Relaxed structures: Mg0.375Cd0.125Zn0.5O/Cd0.125Zn0.875O on Cd0.125Zn0.875O(10−10)

Each layer is strained to the substrate's lattice, and an alloy is one quasirandom cell.

Bulk Mg0.375Cd0.125Zn0.5O, strained in its (10-10) plane (2 Cd, 6 Mg, 16 O and 8 Zn atoms), relaxed in r2SCAN+rVV10:
32
Lattice="10.582 0 0 0 6.548 0 0 -3.274 5.6766" pbc="T T T"
O 0.696 1.649 0.921
Zn 3.918 1.64 0.939
Zn 9.278 1.69 0.94
O 5.879 1.766 0.898
O 5.89 4.794 0.907
O 0.692 4.908 0.916
Zn 3.93 4.905 0.946
Mg 9.295 4.883 0.926
Mg 1.34 0.001 1.831
O 8.809 -0.003 1.785
O 3.323 -0.002 1.878
Cd 6.624 0.009 1.901
Zn 1.305 3.281 1.885
O 3.284 3.273 1.903
Mg 6.592 3.278 1.888
O 8.599 3.296 1.901
O 0.959 0.002 3.761
Mg 3.869 -0.016 3.791
O 0.619 3.269 3.773
Zn 3.98 3.274 3.772
O 5.97 3.259 3.762
Mg 9.202 3.255 3.797
O 5.849 0.009 3.918
Cd 9.351 0.002 3.873
Zn 1.354 -1.685 4.726
O 3.326 -1.671 4.724
Zn 6.526 -1.644 4.731
Zn 1.381 1.684 4.729
O 3.351 1.655 4.723
O 8.516 -1.759 4.805
Mg 6.522 1.64 4.756
O 8.5 1.743 4.818

Bulk Cd0.125Zn0.875O, strained in its (10-10) plane (Cd0.125Zn0.875O), relaxed in r2SCAN+rVV10:
{"group": "Cm", "cell": {"a": 11.331, "b": 6.548, "c": 10.582, "beta": 90.0}, "sites": [["Cd", "2a", 0.16, 0.5, 0.6173], ["Cd", "2a", 0.334, 0.5, 0.8758], ["O", "2a", 0.155, 0.5, 0.9457], ["O", "2a", 0.1669, 0, 0.44], ["O", "2a", 0.1677, 0.5, 0.4115], ["O", "2a", 0.1683, 0, 0.9368], ["O", "2a", 0.3315, 0, 0.1913], ["O", "2a", 0.3336, 0, 0.6847], ["O", "2a", 0.3351, 0.5, 0.1838], ["O", "2a", 0.3429, 0.5, 0.6706], ["O", "4b", 0.0764, 0.2324, 0.6961], ["O", "4b", 0.0838, 0.2455, 0.1851], ["O", "4b", 0.4188, 0.2486, 0.4336], ["O", "4b", 0.4206, 0.2298, 0.9456], ["Zn", "2a", 0.1657, 0, 0.6288], ["Zn", "2a", 0.1658, 0.5, 0.1329], ["Zn", "2a", 0.1682, 0, 0.1239], ["Zn", "2a", 0.3328, 0, 0.3778], ["Zn", "2a", 0.3334, 0, 0.874], ["Zn", "2a", 0.3381, 0.5, 0.3721], ["Zn", "4b", 0.0822, 0.2487, 0.8828], ["Zn", "4b", 0.084, 0.2437, 0.3711], ["Zn", "4b", 0.4166, 0.2454, 0.1306], ["Zn", "4b", 0.4181, 0.2463, 0.6216]]}

A superlattice of the two layers (8 Cd, 12 Mg, 64 O and 44 Zn atoms), relaxed in r2SCAN:
128
Lattice="10.582 0 0 0 6.548 0 0 0 22.6846" pbc="T T T"
O 5.883 1.782 0.814
O 5.889 4.77 0.808
Zn 9.285 1.695 0.912
Mg 9.296 4.862 0.889
O 0.689 1.626 1.031
Zn 3.919 1.631 0.987
O 0.677 4.927 1.026
Zn 3.925 4.922 0.984
O 8.737 6.535 1.699
Mg 6.593 3.277 1.843
Cd 6.562 0.001 1.858
Zn 1.313 3.281 1.923
O 3.304 3.278 1.924
O 8.59 3.295 1.886
Mg 1.382 6.545 1.888
O 3.367 0 1.955
O 5.986 3.26 3.731
O 0.933 0.002 3.789
Cd 9.32 0.004 3.79
O 0.626 3.269 3.802
Zn 3.991 3.278 3.795
Mg 9.212 3.261 3.783
Mg 3.917 6.539 3.842
O 5.891 0.011 3.916
Zn 1.382 1.674 4.737
O 3.362 1.656 4.737
Mg 6.556 1.653 4.75
Zn 1.356 4.871 4.732
O 3.34 4.885 4.736
Zn 6.553 4.893 4.74
O 8.523 1.743 4.801
O 8.538 4.793 4.795
O 5.923 1.529 6.584
O 0.689 1.635 6.591
Zn 3.955 1.627 6.629
Mg 9.29 1.612 6.598
O 0.701 4.919 6.597
Zn 3.94 4.918 6.62
O 5.905 5.026 6.589
Zn 9.28 4.951 6.62
Zn 1.305 0.007 7.54
Mg 1.36 3.272 7.467
O 3.347 3.272 7.542
O 8.813 3.264 7.493
O 3.292 0 7.572
Mg 6.607 0.003 7.571
O 8.608 0.021 7.577
Cd 6.634 3.278 7.644
Zn 3.98 0.001 9.438
O 0.979 3.275 9.368
Mg 3.883 3.265 9.441
O 0.632 6.543 9.428
O 5.968 6.526 9.445
Mg 9.22 6.535 9.47
Cd 9.387 3.278 9.602
O 5.851 3.282 9.678
Zn 1.364 1.604 10.346
Zn 1.386 4.942 10.346
O 3.344 1.623 10.37
Zn 6.535 1.605 10.447
O 3.365 4.916 10.374
O 8.505 1.501 10.475
Mg 6.531 4.935 10.477
O 8.482 5.037 10.477
O 0.56 1.784 12.132
O 0.566 4.764 12.128
Zn 3.992 1.675 12.23
Zn 3.991 4.868 12.248
Zn 9.172 1.645 12.319
Zn 9.178 4.902 12.312
O 5.973 1.628 12.356
O 5.973 4.918 12.357
O 3.396 0 13.035
Cd 1.222 0 13.186
Zn 1.296 3.273 13.188
O 3.3 3.269 13.219
Zn 6.651 6.545 13.247
Zn 6.578 3.275 13.274
O 8.563 3.275 13.263
O 8.656 6.546 13.284
Cd 3.996 0.001 15.111
O 0.662 3.275 15.076
Zn 3.918 3.273 15.12
O 5.917 3.273 15.147
Zn 9.261 3.275 15.117
O 6.18 0 15.154
Zn 9.191 0 15.191
O 0.597 0 15.254
Zn 1.25 1.659 16.089
O 3.222 1.746 16.142
Zn 6.641 1.673 16.076
O 8.616 1.671 16.079
O 3.224 4.802 16.14
Zn 1.251 4.89 16.09
Zn 6.64 4.873 16.076
O 8.615 4.878 16.08
O 0.595 1.522 17.927
Zn 3.992 1.621 17.948
O 5.982 1.626 17.939
Zn 3.992 4.929 17.947
O 5.982 4.923 17.939
O 0.595 5.029 17.927
Zn 9.219 1.608 17.962
Zn 9.218 4.941 17.963
O 3.472 3.275 18.829
Zn 6.644 3.274 18.822
Zn 1.334 0.001 18.921
O 3.333 0.001 18.91
Zn 6.582 0.001 18.898
O 8.561 0.002 18.916
O 8.649 3.274 18.873
Cd 1.304 3.275 18.981
O 6.224 3.274 20.727
O 0.652 0.001 20.794
Zn 3.936 0.004 20.812
O 5.935 0.003 20.778
Zn 9.17 3.276 20.778
Zn 9.248 6.546 20.772
Cd 4.054 3.274 20.92
O 0.573 3.277 21.033
Zn 6.648 1.614 21.7
O 8.63 1.623 21.726
Zn 6.653 4.936 21.689
O 8.633 4.926 21.727
O 3.206 1.507 21.842
Zn 1.24 1.603 21.816
Zn 1.249 4.948 21.816
O 3.211 5.045 21.84
